Relaxed point defects in MgCdCu3In3Si4S16 (P-4)

Each is one defect in a periodic cell, named by the atoms that it adds and removes. Nearby atoms may have rearranged, and its site needn't be the most stable one. Unless it was free, the lattice is the bulk crystal's, which may come from another functional.

One S vacancy (Cd4Cu12In12Mg4S63Si16, charge +2), relaxed in r2SCAN:
111
Lattice="11.3265 0 0 0 11.3265 0 0 0 19.4887" pbc="T T T"
Cd 8.51 8.514 0.046
S 6.918 1.446 1.427
S 1.283 1.463 1.446
S 10.08 4.125 1.431
S 4.432 4.152 1.454
S 1.272 7.151 1.452
S 6.873 7.18 1.469
S 4.362 9.861 1.457
S 10.121 9.851 1.484
Si 0.014 2.796 2.496
Si 5.689 2.798 2.493
Si 0.03 8.484 2.533
Si 5.634 8.546 2.515
S 9.993 1.593 3.637
S 7.136 3.978 3.55
S 1.386 4.053 3.569
S 4.292 7.278 3.636
S 9.922 7.29 3.584
S 7.028 9.715 3.626
S 4.312 1.649 3.656
S 1.419 9.616 3.719
In 5.821 5.643 4.738
In 11.239 5.599 4.796
Cu 2.801 2.836 4.891
Cu 8.536 2.795 4.94
Cu 8.504 8.512 4.922
In 0.05 11.321 4.945
In 5.666 11.325 4.923
Cu 2.803 8.234 5.107
S 3.976 4.502 6.091
S 7.27 1.375 6.243
S 7.278 7.022 6.202
S 9.721 9.952 6.24
S 1.623 1.432 6.283
S 9.746 4.269 6.268
S 4.015 9.978 6.252
S 1.31 7.069 6.416
Si 3.204 6.308 6.759
Si 8.481 5.648 7.301
Si 8.492 11.323 7.312
Si 2.828 0.037 7.354
S 9.88 1.216 8.383
S 4.226 1.273 8.425
S 7.112 4.411 8.368
S 9.816 6.927 8.389
S 7.103 10.141 8.425
S 1.439 10.153 8.43
S 4.214 6.951 8.46
In 8.498 2.801 9.684
Cu 5.699 5.619 9.688
In 8.439 8.521 9.744
Cu 11.232 11.271 9.712
Cu 5.661 0.055 9.773
In 2.773 8.555 9.763
Cu 10.874 5.969 10.075
In 3.293 2.073 10.564
S 10.092 4.145 11.035
S 4.482 4.201 11.045
S 6.834 7.107 11.017
S 1.072 1.342 11.126
S 6.922 1.49 11.095
S 1.212 7.103 11.062
S 10.068 9.846 11.074
S 4.436 9.882 11.06
Si 5.64 8.474 12.144
Si 11.302 2.83 12.209
Si 5.801 2.957 12.178
Si 11.303 8.481 12.161
S 4.341 1.703 13.185
S 1.367 4.067 13.221
S 9.935 7.24 13.221
S 4.27 7.258 13.222
S 1.345 9.69 13.245
S 7.035 9.687 13.201
S 9.918 1.628 13.282
S 7.12 4.141 13.298
Cu 2.828 2.854 14.529
Cu 2.812 8.47 14.538
Cu 8.489 8.473 14.533
In 5.674 11.278 14.544
Cu 8.499 2.843 14.615
In 5.659 5.708 14.611
In 11.312 5.662 14.592
In 11.306 11.319 14.569
S 1.625 1.378 15.82
S 4.031 9.943 15.818
S 9.69 9.93 15.846
S 7.251 1.361 15.851
S 4.048 4.286 15.855
S 9.721 4.291 15.913
S 1.609 7.034 15.868
S 7.285 7.066 15.894
Si 2.831 0.005 16.921
Si 8.479 11.304 16.941
Si 2.826 5.656 16.955
Si 8.493 5.676 16.981
S 9.821 1.24 17.998
S 4.17 1.252 17.995
S 1.501 4.399 18.034
S 7.151 4.409 18.031
S 4.166 6.918 18.016
S 7.161 10.046 18.034
S 1.496 10.073 17.99
S 9.82 6.927 18.07
Mg 0.009 0.001 19.451
Cd 2.846 2.82 19.471
Cd 8.481 2.807 19.456
Mg 0.004 5.654 19.486
Mg 5.657 5.666 19.474
Cd 2.823 8.499 19.454
Mg 5.643 11.306 19.45

One S vacancy (Cd4Cu12In12Mg4S63Si16, charge -2), loosely relaxed in r2SCAN:
111
Lattice="11.3265 0 0 0 11.3265 0 0 0 19.4887" pbc="T T T"
Mg 5.668 0.015 0.03
Cd 2.836 2.824 0.022
Cd 8.454 2.814 0.041
Mg 5.652 5.657 0.038
Cd 2.828 8.5 0.002
S 1.215 7.176 1.431
S 10.037 9.844 1.403
S 1.225 1.514 1.458
S 6.856 1.54 1.533
S 4.378 4.177 1.489
S 10.05 4.164 1.462
S 6.912 7.161 1.467
S 4.424 9.809 1.46
Si 11.28 8.516 2.507
Si 11.301 2.839 2.567
Si 5.598 2.867 2.649
Si 5.657 8.474 2.587
S 1.334 9.765 3.538
S 4.278 7.251 3.645
S 9.904 7.291 3.574
S 9.932 1.618 3.652
S 4.225 1.658 3.738
S 1.336 4.054 3.654
S 7 9.721 3.669
S 6.884 4.093 3.815
Cu 2.803 8.544 4.822
Cu 8.473 2.859 4.949
Cu 8.459 8.472 4.94
In 5.622 0.017 5.032
In 11.311 5.734 4.952
In 11.323 11.314 4.981
Cu 2.747 2.885 5.073
In 5.409 5.634 5.254
S 1.525 7.216 6.128
S 9.733 4.288 6.249
S 4.003 9.908 6.21
S 1.592 1.325 6.315
S 7.32 1.347 6.273
S 7.274 7.005 6.276
S 9.714 9.9 6.256
S 3.676 4.376 6.536
Si 8.513 5.648 7.366
Si 2.882 11.297 7.402
Si 8.516 11.281 7.365
Si 2.349 5.844 7.647
S 4.248 1.154 8.425
S 7.111 4.463 8.448
S 4.114 6.944 8.412
S 7.141 10.072 8.447
S 9.893 1.151 8.458
S 9.944 6.765 8.467
S 1.48 10.092 8.479
Cu 0.695 5.47 9.244
In 2.458 3.054 9.357
Cu 5.706 0.006 9.739
In 8.555 2.861 9.719
Cu 5.565 5.697 9.735
In 8.555 8.425 9.691
Cu 0.051 0.018 9.82
In 2.897 8.549 9.815
S 10.443 4.149 10.743
S 6.942 1.488 11.041
S 4.439 4.181 11.018
S 1.265 7.068 11.005
S 6.869 7.131 11.019
S 10.135 9.801 11.055
S 4.492 9.933 11.131
S 1.334 1.281 11.229
Si 0.102 2.746 12.044
Si 5.679 2.893 12.062
Si 0.022 8.4 12.101
Si 5.711 8.514 12.139
S 4.355 1.651 13.222
S 9.932 1.698 13.185
S 1.401 4.016 13.212
S 7.099 4.063 13.2
S 9.962 7.202 13.212
S 4.332 7.296 13.233
S 1.372 9.613 13.234
S 7.09 9.698 13.26
In 0.018 0.034 14.377
In 5.69 0.022 14.498
Cu 2.868 2.828 14.521
Cu 8.512 2.865 14.541
In 0.028 5.601 14.506
In 5.695 5.641 14.48
Cu 8.561 8.466 14.546
Cu 2.862 8.469 14.552
S 1.626 1.358 15.805
S 7.294 1.398 15.847
S 4.076 4.291 15.847
S 1.626 7.008 15.848
S 7.298 7.023 15.844
S 4.069 9.96 15.837
S 9.744 10.004 15.813
S 9.732 4.279 15.891
Si 8.515 0.024 16.918
Si 2.851 5.651 16.938
Si 8.502 5.659 16.948
Si 2.833 11.323 16.912
S 4.151 1.239 18.042
S 1.518 4.403 18.037
S 4.166 6.903 18.05
S 9.824 6.917 18.042
S 1.506 10.081 18.022
S 7.168 10.115 18.021
S 9.816 1.271 18.053
S 7.165 4.426 18.06
Mg 0.003 0.008 19.476
Mg 11.317 5.643 19.483
Cd 8.453 8.491 19.466

One S vacancy (Cd4Cu12In12Mg4S63Si16, charge +1, atomic moments summing to 0.6 μB), loosely relaxed in r2SCAN:
111
Lattice="11.3265 0 0 0 11.3265 0 0 0 19.4887" pbc="T T T"
Mg 0.003 5.653 -0.001
Cd 8.537 8.526 0.019
S 6.922 1.444 1.419
S 4.441 4.141 1.435
S 10.084 4.129 1.43
S 1.258 7.158 1.44
S 6.922 7.186 1.417
S 4.39 9.867 1.425
S 1.279 1.477 1.456
S 10.113 9.847 1.486
Si 0.014 2.811 2.52
Si 5.694 2.795 2.497
Si 0.02 8.479 2.549
Si 5.651 8.52 2.472
S 7.121 3.995 3.543
S 4.286 7.251 3.501
S 4.307 1.646 3.643
S 9.985 1.594 3.635
S 1.377 4.055 3.6
S 9.932 7.259 3.587
S 7.025 9.692 3.611
S 1.415 9.615 3.706
In 5.718 5.611 4.758
Cu 8.521 2.804 4.932
Cu 2.825 2.86 4.923
In 11.296 5.636 4.894
Cu 8.498 8.479 4.914
In 0.043 11.302 4.933
In 5.661 11.313 4.9
Cu 2.866 8.243 5.081
S 7.266 1.366 6.228
S 3.991 4.456 6.164
S 7.246 6.998 6.183
S 9.702 9.941 6.232
S 4.024 9.975 6.24
S 1.619 1.411 6.263
S 9.715 4.27 6.269
S 1.326 7.025 6.464
Si 3.376 6.453 6.633
Si 2.832 0.029 7.337
Si 8.449 5.644 7.297
Si 8.481 11.316 7.305
S 9.871 1.206 8.38
S 4.229 1.285 8.388
S 7.09 4.418 8.396
S 9.789 6.929 8.383
S 7.089 10.153 8.438
S 1.462 10.159 8.45
S 4.154 6.857 8.586
In 8.493 2.807 9.665
Cu 5.701 5.617 9.746
In 2.79 8.513 9.741
In 8.424 8.516 9.732
Cu 11.23 11.269 9.709
Cu 5.62 0.074 9.783
Cu 10.856 5.976 10.066
In 3.322 2.036 10.544
S 10.091 4.143 11.029
S 1.079 1.347 11.112
S 6.923 1.49 11.099
S 4.479 4.178 11.071
S 1.183 7.114 11.071
S 6.852 7.115 11.061
S 10.055 9.849 11.071
S 4.417 9.889 11.077
Si 5.64 8.493 12.147
Si 11.31 2.832 12.193
Si 5.797 2.945 12.194
Si 11.288 8.486 12.16
S 4.345 1.695 13.216
S 1.369 4.067 13.219
S 4.27 7.272 13.229
S 9.922 7.253 13.24
S 1.339 9.693 13.243
S 7.028 9.703 13.221
S 9.924 1.633 13.274
S 7.122 4.14 13.303
Cu 2.824 2.855 14.531
Cu 2.807 8.478 14.536
Cu 8.479 8.486 14.543
Cu 8.505 2.844 14.61
In 5.657 5.713 14.602
In 11.315 5.669 14.579
In 5.67 11.287 14.566
In 11.308 11.324 14.556
S 1.62 1.378 15.82
S 4.023 9.944 15.83
S 9.696 9.944 15.844
S 7.262 1.37 15.859
S 4.045 4.292 15.851
S 9.724 4.295 15.904
S 1.611 7.035 15.865
S 7.284 7.063 15.895
Si 2.823 0.007 16.928
Si 8.491 11.316 16.946
Si 2.826 5.66 16.956
Si 8.498 5.676 16.979
S 9.832 1.242 18.012
S 4.164 1.26 17.99
S 1.5 4.4 18.028
S 7.157 4.412 18.031
S 4.162 6.918 18.02
S 9.838 6.927 18.046
S 1.492 10.078 18.002
S 7.168 10.054 18.02
Mg 5.653 11.319 19.435
Mg 0.011 0.002 19.48
Cd 2.839 2.822 19.48
Cd 8.487 2.812 19.47
Mg 5.663 5.673 19.479
Cd 2.824 8.503 19.472

One S vacancy (Cd4Cu12In12Mg4S63Si16, charge -1, atomic moments summing to 0.7 μB), loosely relaxed in r2SCAN:
111
Lattice="11.3265 0 0 0 11.3265 0 0 0 19.4887" pbc="T T T"
Mg 0.001 -0.001 -0.001
Mg 5.659 0.003 0.032
Cd 2.823 2.825 0.008
Cd 8.457 2.813 0.019
Mg 5.651 5.659 0.014
Mg 11.32 5.655 0.002
Cd 2.817 8.495 0.003
Cd 8.452 8.487 0.008
S 10.044 9.84 1.436
S 1.221 1.514 1.464
S 6.855 1.539 1.515
S 4.37 4.186 1.47
S 10.042 4.168 1.452
S 1.221 7.177 1.455
S 6.886 7.155 1.481
S 4.4 9.81 1.472
Si 11.285 8.509 2.536
Si 11.292 2.845 2.556
Si 5.594 2.869 2.612
Si 5.633 8.474 2.589
S 9.922 1.628 3.649
S 1.325 4.064 3.649
S 9.901 7.284 3.599
S 1.331 9.732 3.619
S 4.223 1.656 3.706
S 4.25 7.27 3.682
S 6.996 9.715 3.661
S 6.892 4.087 3.782
Cu 8.463 2.86 4.947
Cu 2.787 8.527 4.94
Cu 8.451 8.474 4.944
In 5.623 0.019 4.985
In 11.296 0.001 4.976
Cu 2.747 2.873 5.026
In 11.293 5.716 4.961
In 5.445 5.636 5.19
S 1.51 7.139 6.242
S 1.56 1.371 6.311
S 7.287 1.362 6.268
S 9.711 4.288 6.264
S 7.245 7.019 6.275
S 9.691 9.917 6.259
S 4.009 9.967 6.262
S 3.739 4.337 6.486
Si 2.83 0.02 7.396
Si 8.488 5.666 7.359
Si 8.486 11.297 7.354
Si 2.468 5.749 7.631
S 9.877 1.163 8.442
S 7.096 4.456 8.434
S 4.127 6.92 8.431
S 7.115 10.096 8.447
S 4.174 1.235 8.466
S 9.892 6.778 8.473
S 1.458 10.109 8.461
Cu 0.898 5.122 9.292
In 2.611 3.037 9.555
Cu 5.685 0.054 9.739
In 8.56 2.88 9.692
Cu 5.601 5.69 9.73
In 8.534 8.453 9.69
Cu 0.033 0.017 9.802
In 2.888 8.563 9.79
S 10.494 4.157 10.706
S 1.255 7.075 10.948
S 6.955 1.503 11.031
S 4.455 4.203 11.045
S 6.872 7.139 11.017
S 10.127 9.816 11.046
S 1.355 1.335 11.137
S 4.485 9.934 11.106
Si 0.121 2.768 12.049
Si 5.698 2.873 12.087
Si 0.023 8.405 12.073
Si 5.701 8.518 12.131
S 4.36 1.642 13.224
S 9.967 1.684 13.161
S 1.418 4.024 13.212
S 7.095 4.071 13.202
S 9.97 7.208 13.189
S 4.326 7.298 13.223
S 1.37 9.633 13.203
S 7.084 9.709 13.238
In 0.005 0.007 14.426
In 5.695 0.009 14.518
Cu 2.87 2.819 14.53
Cu 8.53 2.86 14.526
In 0.029 5.617 14.509
In 5.691 5.659 14.5
Cu 2.854 8.486 14.534
Cu 8.551 8.465 14.519
S 1.625 1.351 15.805
S 7.31 1.389 15.837
S 4.072 4.296 15.845
S 1.628 7.018 15.834
S 7.306 7.033 15.838
S 4.066 9.957 15.839
S 9.733 9.979 15.818
S 9.735 4.285 15.878
Si 8.516 0.014 16.927
Si 2.848 5.661 16.934
Si 8.508 5.667 16.946
Si 2.833 11.319 16.921
S 4.152 1.236 18.043
S 9.826 1.26 18.048
S 1.512 4.417 18.031
S 7.167 4.425 18.04
S 4.163 6.916 18.04
S 9.822 6.924 18.049
S 1.499 10.078 18.021
S 7.171 10.106 18.031

One Mg vacancy (Cd4Cu12In12Mg3S64Si16, charge -2), relaxed in r2SCAN:
111
Lattice="11.3265 0 0 0 11.3265 0 0 0 19.4887" pbc="T T T"
Mg 0 5.664 0.016
Cd 2.727 2.693 0.065
Cd 8.601 8.633 0.066
S 1.094 1.429 1.405
S 6.923 1.508 1.432
S 4.398 4.135 1.417
S 6.928 7.19 1.417
S 4.404 9.819 1.432
S 10.232 9.901 1.404
S 10.05 4.186 1.466
S 1.276 7.144 1.466
Si 0.016 2.813 2.48
Si 5.665 2.83 2.498
Si 5.662 8.497 2.497
Si 11.308 8.516 2.48
S 4.285 1.632 3.62
S 1.375 4.045 3.62
S 7.032 4.042 3.623
S 4.296 7.287 3.624
S 9.953 7.282 3.622
S 7.038 9.696 3.623
S 9.939 1.666 3.654
S 1.386 9.66 3.654
In 11.325 0.001 4.82
In 5.661 0.003 4.888
Cu 2.82 2.836 4.929
In 0.001 5.662 4.878
In 5.664 5.663 4.902
Cu 8.506 8.49 4.927
Cu 8.486 2.85 4.951
Cu 2.841 8.476 4.953
S 1.602 1.356 6.228
S 4.053 4.293 6.249
S 7.273 7.035 6.249
S 9.721 9.971 6.227
S 7.264 1.369 6.252
S 9.719 4.305 6.259
S 1.607 7.023 6.26
S 4.062 9.958 6.252
Si 2.825 0.002 7.315
Si 8.502 0.001 7.315
Si 2.83 5.659 7.332
Si 8.495 5.668 7.331
S 4.194 1.212 8.428
S 9.87 1.215 8.425
S 1.463 4.445 8.438
S 7.126 4.452 8.434
S 4.2 6.875 8.434
S 9.862 6.883 8.437
S 1.458 10.114 8.425
S 7.134 10.116 8.427
Cu 0.001 0.001 9.74
Cu 5.663 0.001 9.732
In 2.83 2.826 9.747
In 8.503 2.831 9.736
Cu -0.001 5.664 9.744
Cu 5.663 5.664 9.74
In 2.826 8.497 9.737
In 8.497 8.501 9.747
S 6.884 1.462 11.046
S 4.443 9.867 11.047
S 1.217 1.457 11.063
S 4.451 4.201 11.052
S 10.113 4.198 11.058
S 1.213 7.131 11.056
S 6.877 7.125 11.052
S 10.111 9.872 11.061
Si 5.669 2.829 12.148
Si 5.658 8.497 12.148
Si -0.001 2.826 12.164
Si 0.001 8.502 12.164
S 4.306 1.61 13.228
S 7.034 4.049 13.237
S 1.368 4.062 13.234
S 4.294 7.276 13.237
S 9.962 7.265 13.234
S 7.02 9.717 13.227
S 9.974 1.605 13.256
S 1.353 9.722 13.257
Cu 2.852 2.844 14.528
Cu 8.477 8.484 14.527
In 5.663 0 14.607
Cu 8.493 2.818 14.552
In -0.001 5.661 14.598
In 5.666 5.664 14.58
Cu 2.836 8.508 14.551
In 0 0.001 14.665
S 1.665 1.389 15.831
S 9.663 9.936 15.83
S 7.283 1.373 15.865
S 4.044 4.297 15.862
S 9.699 4.283 15.868
S 1.63 7.042 15.865
S 7.284 7.032 15.863
S 4.046 9.951 15.866
Si 8.521 0.017 17.002
Si 2.833 5.664 16.984
Si 8.497 5.664 16.984
Si 2.812 11.311 17.002
S 4.184 1.278 18.016
S 7.147 10.051 18.016
S 9.903 1.095 18.08
S 1.511 4.405 18.051
S 7.194 4.398 18.068
S 4.136 6.93 18.069
S 9.818 6.924 18.051
S 1.426 10.234 18.077
Cd 8.637 2.724 19.417
Cd 2.69 8.602 19.416
Mg 5.664 0 19.465
Mg 5.664 5.662 19.486

One Cd vacancy (Cd3Cu12In12Mg4S64Si16, charge -2), relaxed in r2SCAN:
111
Lattice="11.3265 0 0 0 11.3265 0 0 0 19.4887" pbc="T T T"
Mg 0.112 0.085 0.043
Cd 8.496 2.832 0.04
Mg 5.553 5.581 0.047
Cd 8.496 8.497 0
S 1.332 1.628 1.377
S 4.332 4.038 1.381
S 6.888 7.149 1.427
S 1.247 7.153 1.431
S 4.418 9.838 1.431
S 10.105 9.843 1.425
S 6.927 1.475 1.481
S 10.065 4.189 1.481
Si 0.043 2.799 2.464
Si 5.623 2.866 2.464
Si 0.006 8.49 2.501
Si 5.66 8.502 2.503
S 4.297 1.627 3.641
S 9.95 1.65 3.631
S 1.368 4.036 3.642
S 7.042 4.013 3.633
S 4.288 7.299 3.623
S 9.956 7.297 3.631
S 1.378 9.693 3.622
S 7.036 9.696 3.632
In 0 0.021 4.863
In 5.661 0.021 4.895
Cu 2.834 2.83 4.933
Cu 8.498 2.83 4.947
In 0.004 5.644 4.893
In 5.665 5.644 4.863
Cu 2.832 8.496 4.943
Cu 8.496 8.496 4.944
S 1.609 1.362 6.248
S 4.056 4.302 6.247
S 7.264 7.025 6.242
S 9.729 9.966 6.242
S 7.279 1.367 6.263
S 9.713 4.298 6.262
S 1.602 7.036 6.255
S 4.062 9.955 6.256
Si 2.832 5.666 7.325
Si 8.487 5.666 7.331
Si 2.832 11.323 7.325
Si 8.506 11.325 7.331
S 4.199 1.216 8.431
S 9.873 1.211 8.441
S 1.464 4.447 8.43
S 7.119 4.454 8.44
S 4.199 6.88 8.435
S 9.861 6.878 8.434
S 1.464 10.109 8.435
S 7.132 10.112 8.433
Cu 5.668 0.006 9.737
In 2.832 2.832 9.745
In 8.496 2.832 9.739
Cu 5.658 5.668 9.748
Cu 11.322 5.656 9.736
In 2.831 8.494 9.749
In 8.495 8.495 9.745
Cu 0.006 11.321 9.75
S 1.217 1.462 11.062
S 6.883 1.463 11.056
S 4.446 4.201 11.061
S 10.106 4.202 11.056
S 1.213 7.114 11.051
S 6.881 7.129 11.061
S 4.451 9.874 11.051
S 10.109 9.86 11.061
Si 5.667 2.832 12.16
Si 11.322 2.833 12.16
Si 5.666 8.505 12.155
Si 11.324 8.483 12.155
S 4.304 1.612 13.245
S 9.956 1.605 13.238
S 1.359 4.053 13.244
S 7.034 4.059 13.238
S 4.302 7.28 13.231
S 1.361 9.707 13.232
S 7.024 9.726 13.249
S 9.967 7.263 13.251
Cu 8.495 2.832 14.544
Cu 2.832 8.494 14.542
Cu 8.495 8.494 14.54
In 0.019 0.003 14.597
In 5.643 -0.001 14.626
Cu 2.832 2.835 14.552
In 0.022 5.664 14.628
In 5.644 5.659 14.598
S 1.622 1.371 15.85
S 7.292 1.381 15.869
S 4.046 4.289 15.851
S 9.697 4.284 15.87
S 1.647 7.041 15.865
S 7.295 7.036 15.861
S 4.017 9.951 15.863
S 9.694 9.954 15.86
Si 2.862 0.044 17.022
Si 8.499 0.007 16.982
Si 2.802 5.617 17.019
Si 8.49 5.658 16.983
S 4.185 6.921 18.012
S 1.476 10.065 18.01
S 9.835 1.246 18.057
S 4.032 1.332 18.11
S 1.632 4.333 18.112
S 7.155 4.418 18.059
S 9.839 6.885 18.064
S 7.151 10.107 18.065
Mg 5.579 0.115 19.445
Mg 0.084 5.551 19.445
Cd 2.832 8.496 19.448

One Si vacancy (Cd4Cu12In12Mg4S64Si15, charge -4), relaxed in r2SCAN:
111
Lattice="11.3265 0 0 0 11.3265 0 0 0 19.4887" pbc="T T T"
S 1.243 1.492 1.445
S 6.887 1.509 1.448
S 10.087 4.173 1.443
S 1.252 7.19 1.398
S 10.085 9.806 1.397
S 4.44 4.16 1.451
S 6.938 7.175 1.463
S 4.394 9.816 1.456
Si 0 2.832 2.533
Si 0.005 8.498 2.513
Si 5.664 8.497 2.544
Si 5.663 2.833 2.574
S 9.957 1.614 3.623
S 1.369 4.05 3.624
S 4.308 7.253 3.631
S 9.966 7.311 3.637
S 1.367 9.684 3.643
S 7.02 9.746 3.625
S 4.31 1.623 3.686
S 7.014 4.041 3.69
Cu 2.834 8.448 4.943
Cu 8.498 8.551 4.933
In 0.02 0.006 4.968
Cu 2.809 2.841 4.967
Cu 8.514 2.819 4.966
In 11.305 5.66 4.966
In 5.688 0.013 5.06
In 5.636 5.651 5.066
S 9.706 4.311 6.248
S 7.299 7.066 6.21
S 4.029 9.937 6.225
S 1.616 1.356 6.254
S 7.312 1.404 6.332
S 4.007 4.259 6.332
S 1.631 6.968 6.278
S 9.691 10.022 6.274
Si 2.894 0.032 7.403
Si 8.422 5.637 7.388
Si 8.527 0.056 7.473
Si 2.792 5.604 7.476
S 9.861 6.949 8.314
S 1.458 10.032 8.311
S 7.195 4.394 8.437
S 4.103 1.273 8.476
S 4.166 6.874 8.48
S 7.153 10.115 8.48
S 9.901 1.251 8.593
S 1.426 4.402 8.601
Cu 5.565 0.003 9.63
Cu 5.759 5.66 9.625
Cu 11.207 5.702 9.726
Cu 0.102 11.257 9.724
In 8.523 8.446 9.761
In 2.793 8.538 9.767
In 9.241 2.134 10.92
In 2.119 3.496 10.913
S 6.804 1.465 10.957
S 4.532 4.211 10.976
S 1.166 7.132 11.012
S 6.873 7.114 11.049
S 10.151 9.839 11.02
S 4.451 9.868 11.048
S 1.451 1.15 11.093
S 9.822 4.51 11.076
Si 5.672 2.831 12.091
Si 5.662 8.493 12.137
Si 11.325 8.482 12.184
S 9.603 1.304 13.246
S 1.708 4.345 13.229
S 4.288 7.277 13.225
S 7.04 9.71 13.218
S 4.308 1.668 13.259
S 7.026 3.995 13.267
S 9.947 7.355 13.31
S 1.392 9.616 13.292
In 0.637 0.682 13.424
In 10.668 4.945 13.394
In 5.707 0.036 14.506
In 5.628 5.629 14.511
Cu 8.409 2.702 14.583
Cu 2.927 2.971 14.572
Cu 2.841 8.392 14.647
Cu 8.491 8.597 14.639
S 1.611 1.419 15.679
S 9.731 4.247 15.685
S 1.585 6.936 15.817
S 7.294 7.002 15.796
S 4.042 9.99 15.794
S 9.749 10.059 15.805
S 7.175 1.36 15.998
S 4.154 4.303 15.992
Si 2.784 0.034 16.815
Si 8.552 5.631 16.816
Si 2.823 5.738 16.905
Si 8.513 11.253 16.903
S 9.868 6.877 17.949
S 1.467 10.115 17.946
S 4.095 1.232 18.018
S 9.798 1.243 18.043
S 1.538 4.422 18.047
S 7.238 4.434 18.019
S 4.202 6.912 18.086
S 7.14 10.075 18.085
Mg 11.318 0.009 19.431
Mg 0.018 5.657 19.433
Cd 8.514 8.445 19.385
Cd 2.823 8.543 19.376
Mg 5.625 0.003 19.47
Cd 8.502 2.812 19.474
Cd 2.83 2.851 19.478
Mg 5.712 5.66 19.477

One In vacancy (Cd4Cu12In11Mg4S64Si16, charge -3), relaxed in r2SCAN:
111
Lattice="11.3265 0 0 0 11.3265 0 0 0 19.4887" pbc="T T T"
Mg 5.658 5.674 0.019
Cd 2.832 8.494 0.004
Cd 8.496 8.494 -0.002
Mg 0.008 11.314 0.021
S 6.911 1.502 1.444
S 10.081 4.16 1.446
S 1.234 7.156 1.432
S 4.431 9.833 1.431
S 1.249 1.511 1.454
S 4.417 4.15 1.453
S 6.921 7.175 1.458
S 10.071 9.813 1.459
Si 0 2.838 2.565
Si 5.665 2.823 2.565
Si 5.671 8.511 2.556
Si 11.32 8.478 2.558
S 9.967 1.604 3.635
S 7.026 4.058 3.633
S 4.293 7.277 3.597
S 1.373 9.712 3.598
S 4.302 1.612 3.653
S 1.362 4.049 3.655
S 9.977 7.259 3.662
S 7.014 9.728 3.662
Cu 8.495 2.83 4.923
Cu 2.834 8.496 4.899
Cu 8.495 8.494 4.937
In 0.053 0.005 5.002
Cu 2.834 2.833 4.966
In 5.612 5.656 4.999
In 5.623 0.001 5.074
In 0.041 5.66 5.075
S 7.274 7.033 6.246
S 1.665 7.071 6.241
S 4.004 9.915 6.243
S 9.716 9.955 6.247
S 1.636 1.363 6.267
S 7.315 1.375 6.256
S 4.029 4.299 6.268
S 9.674 4.288 6.257
Si 8.521 0.005 7.371
Si 2.919 0.053 7.434
Si 2.747 5.608 7.436
Si 8.469 5.658 7.372
S 4.192 1.295 8.414
S 1.471 4.366 8.412
S 4.194 6.862 8.439
S 9.863 6.86 8.438
S 1.474 10.124 8.438
S 7.13 10.129 8.439
S 9.893 1.204 8.455
S 7.097 4.458 8.455
Cu 5.603 0.071 9.673
Cu 0.056 5.588 9.668
In 2.834 8.492 9.718
In 8.494 8.492 9.734
Cu 0.057 0.054 9.812
In 8.495 2.831 9.763
Cu 5.604 5.596 9.808
S 1.205 7.092 11.028
S 6.869 7.133 11.048
S 4.458 9.895 11.03
S 10.121 9.853 11.048
S 1.287 1.465 11.068
S 6.869 1.472 11.053
S 4.376 4.198 11.077
S 10.121 4.187 11.054
Si 0.052 2.74 12.052
Si 5.616 2.921 12.053
Si 0.001 8.461 12.11
Si 5.663 8.525 12.11
S 4.305 1.642 13.224
S 9.916 1.657 13.249
S 1.362 4.023 13.22
S 4.295 7.319 13.23
S 9.954 7.269 13.243
S 1.37 9.667 13.23
S 7.038 9.717 13.241
S 7.079 4.001 13.251
In 0.004 0.036 14.412
In 5.663 5.624 14.41
In 5.658 0.051 14.485
Cu 2.829 2.833 14.515
In 0.01 5.608 14.484
Cu 8.496 8.494 14.545
Cu 8.499 2.83 14.588
Cu 2.834 8.494 14.556
S 1.611 1.362 15.834
S 4.054 4.3 15.833
S 1.607 7.024 15.85
S 7.262 7.014 15.827
S 9.731 9.973 15.827
S 7.276 1.371 15.893
S 9.719 4.29 15.893
S 4.059 9.963 15.852
Si 2.841 5.663 16.917
Si 8.482 5.67 16.928
Si 2.824 11.324 16.918
Si 8.512 11.318 16.929
S 4.15 1.245 18.032
S 1.515 4.416 18.032
S 4.16 6.91 18.041
S 9.815 6.919 18.03
S 1.505 10.078 18.041
S 7.177 10.069 18.029
S 9.833 1.229 18.058
S 7.161 4.432 18.057
Mg 5.674 0.005 19.467
Cd 2.832 2.831 19.486
Cd 8.497 2.83 19.482
Mg 11.318 5.656 19.468
